Relaxed surfaces of AgSiZnCuTe4 (I-4)

Miller indices refer to the conventional cell with roughly a = 6.0 Å, c = 12.0 Å. A slab's termination, or an adsorbate's site, needn't be the most stable one. Unless it was free, the lattice is the bulk crystal's, which may come from another functional.

A (102) slab (5 Ag, 5 Cu, 5 Si, 20 Te and 5 Zn atoms), relaxed in r2SCAN+rVV10 with the first 8 atoms held:
40
Lattice="6.1137 0 0 0 16.8008 0 0 0 22.9827" pbc="T T F"
Te 4.717 1.879 11.393
Te 4.511 14.573 11.41
Si 0 3.951 11.472
Zn 0 8.151 11.472
Te 4.454 10.171 11.495
Ag 0 12.351 11.472
Cu 0 16.552 11.472
Te 4.66 5.982 11.59
Te 4.741 6.296 6.698
Te 4.174 2.253 6.834
Te 4.514 10.331 7.149
Te 4.326 14.531 7.2
Ag 5.616 0.17 7.724
Si 5.701 8.249 7.741
Cu 5.473 4.154 7.801
Zn 5.695 12.503 7.965
Ag 3.388 5.927 9.127
Zn 3.206 1.979 9.161
Te 1.368 3.961 9.34
Te 1.511 8.228 9.287
Cu 3.114 10.245 9.323
Te 1.718 12.39 9.34
Si 3.017 14.586 9.333
Te 1.581 16.639 9.455
Te 1.505 4.07 13.529
Zn 3.032 14.295 13.549
Te 1.5 16.484 13.544
Te 1.636 8.028 13.552
Si 3.043 10.121 13.662
Te 1.561 12.194 13.709
Ag 3.268 1.913 13.759
Cu 3.324 6.067 13.783
Zn 5.61 3.965 15.135
Ag 5.463 7.727 15.092
Cu 5.598 12.197 15.065
Si 5.747 16.423 15.13
Te 4.544 14.368 15.742
Te 4.315 10.174 15.773
Te 4.778 1.614 16.123
Te 4.088 5.642 16.162

A (103) slab (4 Ag, 4 Cu, 4 Si, 16 Te and 4 Zn atoms), relaxed in r2SCAN+rVV10 with the first 12 atoms held:
32
Lattice="6.1137 0 0 -3.0568 10.8299 0 0 0 27.0743" pbc="T T F"
Te 4.66 5.034 11.44
Zn 0 7.185 11.744
Te -1.66 9.162 12.157
Ag 3.057 0.476 12.557
Te 1.454 2.668 12.926
Cu 3.057 4.597 13.37
Te 1.66 6.7 13.704
Si 3.057 8.718 14.183
Te 1.603 10.687 14.692
Zn 0 2.008 14.996
Te 4.454 3.985 15.41
Ag 0 6.129 15.809
Te -1.426 6.158 6.933
Te -1.564 10.178 7.865
Si -0.488 7.969 8.121
Te 1.315 3.433 8.706
Zn 2.698 1.298 9.098
Ag 3.129 5.494 9.174
Te 1.48 7.779 9.629
Cu 3.169 9.706 9.995
Te 4.814 0.959 10.47
Si 0.049 3.095 10.864
Te -1.548 8.438 16.198
Cu 0.272 10.354 16.869
Te 1.659 1.513 16.987
Si 3.039 3.603 17.59
Zn 2.483 8.099 17.717
Cu -0.691 4.531 17.841
Te 1.602 5.616 18.151
Ag 5.494 1.04 18.487
Te 1.092 9.589 19.128
Te 4.323 3.258 19.677

A (001) slab (6 Ag, 6 Cu, 6 Si, 24 Te and 6 Zn atoms), relaxed in r2SCAN+rVV10 with the first 28 atoms held:
48
Lattice="6.1137 0 0 0 12.2273 0 0 0 31.6831" pbc="T T F"
Te 4.511 1.66 11.559
Te 1.603 4.454 11.559
Te 4.511 7.774 11.559
Te 1.603 10.567 11.559
Zn 3.057 0 12.961
Cu 0 3.057 12.961
Zn 3.057 6.114 12.961
Cu 0 9.17 12.961
Te 1.397 1.454 14.363
Te 4.717 4.66 14.363
Te 1.397 7.568 14.363
Te 4.717 10.773 14.363
Si 0 0 15.842
Ag 3.057 3.057 15.842
Si 0 6.114 15.842
Ag 3.057 9.17 15.842
Te 4.66 1.397 17.32
Te 1.454 4.717 17.32
Te 4.66 7.511 17.32
Te 1.454 10.83 17.32
Cu 3.057 0 18.722
Zn 0 3.057 18.722
Cu 3.057 6.114 18.722
Zn 0 9.17 18.722
Te 1.66 1.603 20.124
Te 4.454 4.511 20.124
Te 1.66 7.716 20.124
Te 4.454 10.625 20.124
Te 1.484 1.768 8.195
Te 1.66 7.866 8.344
Te 4.188 4.722 8.434
Te 4.272 10.744 8.434
Zn 0.35 3.861 9.105
Cu 3.371 0.677 9.441
Si 3.081 3.057 9.945
Ag 0.065 6.331 9.916
Si 3.01 9.153 9.929
Ag 0.089 12.166 9.864
Ag 6.036 0.059 21.732
Si 2.984 3.228 21.723
Ag 0.028 6.106 21.743
Si 3.118 9.015 21.747
Cu 5.437 9.653 22.367
Zn 2.383 0.393 22.692
Te 4.421 1.754 23.251
Te 1.557 4.396 23.282
Te 4.356 7.588 23.33
Te 1.572 10.301 23.376

A (102) slab (8 Ag, 8 Cu, 8 Si, 32 Te and 8 Zn atoms), relaxed in r2SCAN+rVV10 with the first 19 atoms held:
64
Lattice="6.1137 0 0 0 16.8008 0 0 0 29.2718" pbc="T T F"
Te 4.66 5.982 11.59
Te 1.454 3.948 13.506
Te 1.66 8.054 13.489
Ag 3.057 1.726 13.568
Cu 3.057 5.926 13.568
Si 3.057 10.127 13.568
Zn 3.057 14.327 13.568
Te 1.397 16.346 13.591
Te 1.603 12.157 13.686
Te 4.511 10.124 15.602
Te 4.717 14.23 15.586
Zn 0 3.702 15.665
Te 4.454 5.721 15.687
Ag 0 7.902 15.665
Cu 0 12.102 15.665
Si 0 16.302 15.665
Te 4.66 1.532 15.783
Te 1.66 3.605 17.682
Te 1.454 16.3 17.699
Te 4.232 2.233 6.749
Te 4.695 6.241 6.718
Te 4.514 10.328 7.089
Te 4.316 14.513 7.154
Ag 5.618 0.13 7.686
Si 5.644 8.224 7.722
Cu 5.529 4.108 7.762
Zn 5.694 12.498 7.93
Zn 3.263 1.935 9.074
Ag 3.362 5.983 9.153
Cu 3.085 10.245 9.241
Te 1.423 3.944 9.296
Te 1.481 8.228 9.252
Te 1.697 12.386 9.336
Si 3.01 14.58 9.3
Te 1.589 16.646 9.419
Te 4.679 1.872 11.34
Si 0.036 3.927 11.406
Te 4.447 10.13 11.42
Te 4.495 14.595 11.373
Cu 0.017 16.575 11.43
Zn 0.029 8.128 11.475
Ag 6.072 12.35 11.47
Cu 3.061 1.483 17.749
Ag 3.01 14.016 17.749
Si 3.095 5.707 17.814
Zn 3.099 9.885 17.849
Te 1.336 11.852 17.83
Te 1.576 7.73 17.933
Te 4.53 1.391 19.848
Te 4.596 5.82 19.867
Te 4.701 9.751 19.927
Zn 6.093 16.016 19.857
Ag 0.158 3.605 20.017
Si 6.1 11.863 20.01
Te 4.605 13.923 19.976
Cu 0.315 7.807 20.159
Si 2.656 1.359 21.436
Cu 2.561 13.931 21.378
Zn 2.575 5.733 21.469
Ag 2.403 9.51 21.458
Te 1.252 11.942 22.133
Te 1.484 16.089 22.06
Te 1.672 3.379 22.371
Te 1.072 7.399 22.538
